Relaxed surfaces of URuSi (Pnma)

Miller indices refer to the conventional cell with roughly a = 7.5 Å, b = 4.2 Å, c = 6.5 Å. A slab's termination, or an adsorbate's site, needn't be the most stable one. Unless it was free, the lattice is the bulk crystal's, which may come from another functional.

A (101) slab (32 Ru, 32 Si and 32 U atoms, net moment 5.8 μB), relaxed in r2SCAN:
96
Lattice="4.2023 0 0 0 19.8929 0 0 0 33.677" pbc="T T F"
U 3.205 1.31 7.031
U 1.073 6.024 7.036
U 3.204 11.259 7.032
U 1.074 15.964 7.029
Si 1.107 9.008 7.257
Si 1.108 18.951 7.258
Ru 3.186 4.257 7.948
Ru 3.187 14.206 7.943
Si 1.087 3.119 8.182
Si 1.087 13.066 8.184
Ru 3.209 8.652 8.367
Ru 3.21 18.599 8.368
Ru 1.106 0.801 9.003
Ru 1.106 10.748 9.004
Si 3.198 6.322 9.174
Si 3.196 16.268 9.173
Ru 1.092 5.144 9.804
Ru 1.091 15.087 9.803
Si 3.212 0.274 10.215
Si 3.212 10.22 10.215
U 1.103 8.068 10.295
U 1.102 18.014 10.295
U 3.181 3.261 10.437
U 3.181 13.208 10.438
U 1.121 1.568 11.927
U 1.12 11.514 11.927
U 3.209 6.682 12.117
U 3.208 16.628 12.116
Si 1.095 4.515 12.191
Si 1.095 14.462 12.19
Ru 3.219 9.633 12.638
Ru 3.218 19.579 12.638
Si 1.116 8.459 13.247
Si 1.116 18.405 13.247
Ru 3.198 4.01 13.376
Ru 3.197 13.957 13.375
Si 3.211 1.662 14.091
Ru 1.11 6.095 14.055
Si 3.21 11.609 14.091
Ru 1.109 16.041 14.054
Ru 1.119 0.474 14.69
Ru 1.119 10.42 14.69
Si 3.212 5.605 15.258
Si 3.211 15.551 15.258
U 1.083 3.455 15.362
U 3.23 8.604 15.424
U 1.081 13.4 15.362
U 3.229 18.55 15.424
U 3.277 2.091 17.016
U 1.131 6.889 16.955
U 3.279 12.039 17.016
U 1.13 16.835 16.954
Si 1.149 9.888 17.121
Si 1.148 19.834 17.12
Ru 3.241 5.072 17.689
Ru 3.241 15.019 17.688
Si 1.149 3.884 18.287
Ru 3.251 9.399 18.325
Si 1.15 13.83 18.287
Ru 3.25 19.344 18.324
Ru 1.162 1.536 19.003
Ru 1.163 11.482 19.004
Si 3.244 7.034 19.132
Si 3.244 16.98 19.131
Ru 1.141 5.86 19.741
Ru 1.141 15.806 19.741
Si 3.265 1.031 20.187
Si 3.265 10.977 20.188
U 1.152 8.811 20.263
U 1.151 18.757 20.262
U 3.239 3.979 20.452
U 3.24 13.926 20.452
U 1.179 2.285 21.942
U 1.179 12.231 21.941
U 3.258 7.425 22.084
U 3.257 17.371 22.084
Si 1.147 5.272 22.164
Si 1.147 15.219 22.164
Ru 3.268 0.402 22.574
Ru 3.269 10.352 22.575
Si 1.164 9.171 23.205
Si 1.162 19.117 23.205
Ru 3.253 4.745 23.375
Ru 3.254 14.691 23.374
Ru 1.15 6.84 24.01
Ru 1.151 16.787 24.011
Si 3.273 2.427 24.196
Si 3.273 12.373 24.195
Ru 1.174 1.289 24.43
Ru 1.173 11.233 24.435
Si 3.252 6.488 25.12
Si 3.253 16.431 25.122
U 1.155 4.237 25.348
U 3.285 9.475 25.35
U 1.156 14.18 25.346
U 3.287 19.415 25.343

A (010) slab (24 Ru, 24 Si and 24 U atoms), relaxed in r2SCAN with the first 24 atoms held:
72
Lattice="9.9464 0 0 1.4379 9.8648 0 0 0 25.9258" pbc="T T F"
U 9.272 0.736 11.912
Si 2.209 0.959 11.912
Si 6.242 2.052 11.912
Ru 3.889 2.724 11.912
Ru 8.227 3.459 11.912
U 1.353 4.164 11.912
U 5.017 5.669 11.912
Si 7.901 5.891 11.912
Si 1.988 6.985 11.912
Ru 9.581 7.656 11.912
Ru 3.973 8.391 11.912
U 7.045 9.096 11.912
U 4.339 0.769 14.013
Ru 7.411 1.473 14.013
Ru 1.804 2.209 14.013
Si 9.397 2.88 14.013
Si 3.483 3.974 14.013
U 6.367 4.196 14.013
U 10.031 5.701 14.013
Ru 3.157 6.406 14.013
Ru 7.496 7.141 14.013
Si 5.142 7.813 14.013
Si 9.175 8.906 14.013
U 2.113 9.129 14.013
U 1.174 3.859 7.456
U 6.866 8.791 7.456
U 9.202 0.594 7.596
Si 2.317 0.996 7.566
Si 6.326 2.12 7.588
U 4.948 5.527 7.596
Si 8.009 5.928 7.566
Si 2.071 7.053 7.588
Ru 8.276 3.567 7.819
Ru 4.022 8.499 7.819
Ru 4.017 2.698 7.865
Ru 9.71 7.631 7.865
U 4.447 0.928 9.704
U 6.57 4.225 9.708
U 10.139 5.86 9.704
U 2.316 9.158 9.708
Ru 7.408 1.447 9.777
Ru 1.772 2.174 9.77
Si 9.428 2.876 9.796
Si 3.46 3.984 9.792
Ru 3.154 6.379 9.777
Ru 7.464 7.106 9.77
Si 5.174 7.809 9.796
Si 9.152 8.916 9.792
Si 2.232 0.949 16.134
Si 6.211 2.056 16.13
Ru 8.231 3.486 16.148
Si 7.924 5.881 16.134
Si 1.956 6.988 16.13
Ru 3.976 8.418 16.148
U 9.069 0.707 16.218
Ru 3.92 2.759 16.155
U 1.245 4.004 16.222
U 4.814 5.64 16.218
Ru 9.612 7.691 16.155
U 6.937 8.937 16.222
Ru 7.363 1.366 18.107
Ru 1.675 2.234 18.061
Ru 3.108 6.298 18.107
Ru 7.367 7.167 18.061
Si 9.313 2.812 18.338
U 6.437 4.338 18.329
Si 5.059 7.745 18.338
U 2.182 9.271 18.329
Si 3.375 3.936 18.36
Si 9.067 8.869 18.36
U 4.518 1.073 18.47
U 10.21 6.006 18.47

A (112) slab (40 Ru, 40 Si and 40 U atoms), relaxed in r2SCAN with the first 36 atoms held:
120
Lattice="10.7977 0 0 -3.5819 15.668 0 0 0 26.2769" pbc="T T F"
Si 4.727 1.708 11.107
Si 8.335 9.542 11.107
Si 8.442 3.616 11.246
Si 1.252 11.45 11.246
Ru 3.536 3.876 11.255
Ru 7.144 11.71 11.255
Ru 4.639 6.335 12.584
Si -0.267 6.595 12.594
Ru -2.551 14.169 12.584
Si 3.341 14.429 12.594
Si 10.637 0.669 12.733
Si 3.447 8.503 12.733
U 0.435 3.703 13.01
U 5.872 3.736 12.995
U 4.043 11.537 13.01
U -1.318 11.57 12.995
Ru 5.027 0.275 13.076
Ru 8.635 8.109 13.076
Ru 8.702 5.109 13.201
Ru 1.512 12.943 13.201
U 7.857 1.648 13.282
U 2.496 1.68 13.267
U 0.667 9.482 13.282
U 6.104 9.515 13.267
Si 3.092 4.715 13.544
Si 6.7 12.549 13.544
Si 6.807 6.623 13.683
Ru 1.9 6.883 13.692
Si -0.383 14.457 13.683
Ru 5.508 14.717 13.692
Ru 10.193 1.508 15.022
Si 5.287 1.768 15.031
Ru 3.003 9.342 15.022
Si -1.903 9.602 15.031
Si 9.002 3.676 15.17
Si 1.812 11.51 15.17
Si 3.006 0.569 7.806
Si 6.715 2.368 7.849
U 1.891 5.485 7.825
Si 6.614 8.403 7.806
Si -0.474 10.202 7.849
U 5.499 13.319 7.825
U 7.118 5.372 7.989
U -0.072 13.206 7.989
Ru 7.87 0.236 8.092
Ru 0.68 8.07 8.092
Ru 1.156 2.007 8.349
U 9.394 3.427 8.347
Ru 4.764 9.841 8.349
U 2.204 11.261 8.347
U 3.893 3.461 8.392
U 7.501 11.295 8.392
Ru 4.868 6.873 8.464
Ru -2.322 14.707 8.464
Si 10.129 0.519 8.721
Si -0.934 6.421 8.651
Si 2.939 8.353 8.721
Si 2.673 14.255 8.651
Ru 5.108 0.822 8.823
Ru 8.716 8.656 8.823
Ru 6.259 3.357 10.086
Si 1.37 3.668 10.076
Ru -0.93 11.191 10.086
Si 4.978 11.502 10.076
Si 5.094 5.49 10.342
Si -2.096 13.324 10.342
U 7.529 0.751 10.513
U 0.339 8.585 10.513
U 1.93 0.803 10.584
U 5.538 8.637 10.584
Ru -0.492 5.097 10.676
Ru 3.116 12.931 10.676
Ru 10.274 2.113 10.754
U 7.807 6.562 10.816
Ru 3.084 9.947 10.754
U 0.617 14.396 10.816
U 2.245 6.436 10.858
U 5.853 14.27 10.858
U 4.295 6.782 15.419
U -2.895 14.616 15.419
Ru 3.455 3.271 15.523
U -1.267 6.656 15.461
Ru 7.063 11.105 15.523
U 2.34 14.49 15.461
Ru 3.423 0.287 15.601
Ru 7.031 8.121 15.601
U 1.001 4.581 15.693
U 4.609 12.415 15.693
U 6.2 4.633 15.764
U -0.989 12.467 15.764
Si 1.446 7.728 15.935
Si 5.054 15.562 15.935
Si 1.562 1.716 16.201
Ru 7.47 2.026 16.191
Si 5.17 9.55 16.201
Ru 0.28 9.86 16.191
Ru 8.621 4.562 17.454
Ru 1.431 12.396 17.454
Si 3.6 4.865 17.556
Si 7.474 6.797 17.626
Si 7.208 12.699 17.556
Si 0.284 14.631 17.626
Ru 1.671 6.345 17.813
Ru 5.279 14.179 17.813
U 9.836 1.923 17.885
U 4.335 1.956 17.93
Ru 1.775 3.377 17.928
U 2.646 9.757 17.885
U 7.943 9.79 17.93
Ru 5.383 11.211 17.928
Ru 5.859 5.148 18.185
Ru -1.331 12.982 18.185
U 6.611 0.012 18.288
U -0.579 7.846 18.288
Si 7.014 3.015 18.428
Si -0.176 10.849 18.428
Si -0.074 4.815 18.471
U 4.649 7.733 18.452
Si 3.534 12.649 18.471
U -2.541 15.567 18.452

A (201) slab (32 Ru, 32 Si and 32 U atoms), relaxed in r2SCAN:
96
Lattice="4.2023 0 0 0 30.0658 0 0 0 27.5256" pbc="T T F"
Si 1.051 5.579 7.799
U 1.051 8.637 7.759
Si 1.051 20.612 7.799
U 1.051 23.67 7.759
Ru 3.152 6.693 8.029
Ru 3.152 21.726 8.029
Ru 1.051 3.171 8.526
Ru 1.051 18.204 8.526
U 1.051 14.979 8.602
U 1.051 30.012 8.602
Si 1.051 11.477 8.764
Si 1.051 26.51 8.764
Si 3.152 1.987 8.914
Si 3.152 17.02 8.914
U 3.152 13.54 9.346
U 3.152 28.572 9.346
Ru 3.152 10.675 9.727
Ru 3.152 25.708 9.727
Si 3.152 8.204 9.836
Si 3.152 23.237 9.836
U 3.152 4.949 10.051
Ru 1.051 6.941 10.07
U 3.152 19.982 10.051
Ru 1.051 21.974 10.07
U 1.051 2.826 10.971
U 1.051 17.859 10.971
Ru 1.051 12.287 11.069
Ru 1.051 27.32 11.069
Ru 3.152 0.872 11.179
Ru 3.152 15.905 11.179
U 1.051 9.473 11.428
Si 1.051 14.641 11.354
U 1.051 24.506 11.428
Si 1.051 29.674 11.354
Si 3.152 11.473 12.041
Si 3.152 26.506 12.041
Si 1.051 5.587 12.122
Si 1.051 20.62 12.122
U 3.152 7.645 12.766
U 3.152 22.678 12.766
Si 3.152 2.315 13.133
Ru 3.152 4.777 13.103
Si 3.152 17.348 13.133
Ru 3.152 19.81 13.103
Ru 1.051 1.056 13.335
Ru 1.051 16.089 13.335
U 3.152 14.041 13.359
U 3.152 29.074 13.359
Ru 3.152 10.22 14.191
U 1.051 12.267 14.167
Ru 3.152 25.253 14.191
U 1.051 27.3 14.167
Ru 1.051 6.499 14.423
Si 1.051 8.961 14.393
Ru 1.051 21.532 14.423
Si 1.051 23.994 14.393
U 1.051 3.631 14.76
U 1.051 18.664 14.76
Si 3.152 5.689 15.404
Si 3.152 20.722 15.404
Si 1.051 14.836 15.485
Si 1.051 29.869 15.485
U 3.152 1.803 16.098
U 3.152 16.836 16.098
Si 3.152 11.668 16.172
Si 3.152 26.701 16.172
Ru 1.051 10.404 16.346
Ru 1.051 25.437 16.346
Ru 3.152 14.022 16.457
Ru 3.152 29.055 16.457
U 3.152 8.45 16.554
U 3.152 23.483 16.554
Ru 3.152 4.335 17.456
U 1.051 6.327 17.475
Ru 3.152 19.368 17.456
U 1.051 21.36 17.475
Si 1.051 3.072 17.69
Si 1.051 18.105 17.69
Ru 1.051 0.601 17.799
Ru 1.051 15.634 17.799
U 1.051 12.769 18.18
U 1.051 27.802 18.18
Si 1.051 9.289 18.611
Si 1.051 24.322 18.611
Si 3.152 14.832 18.761
Si 3.152 29.865 18.761
U 3.152 11.33 18.923
U 3.152 26.363 18.923
Ru 3.152 8.105 18.999
Ru 3.152 23.138 18.999
Ru 1.051 4.583 19.497
Ru 1.051 19.616 19.497
Si 3.152 5.697 19.726
Si 3.152 20.73 19.726
U 3.152 2.639 19.767
U 3.152 17.672 19.767
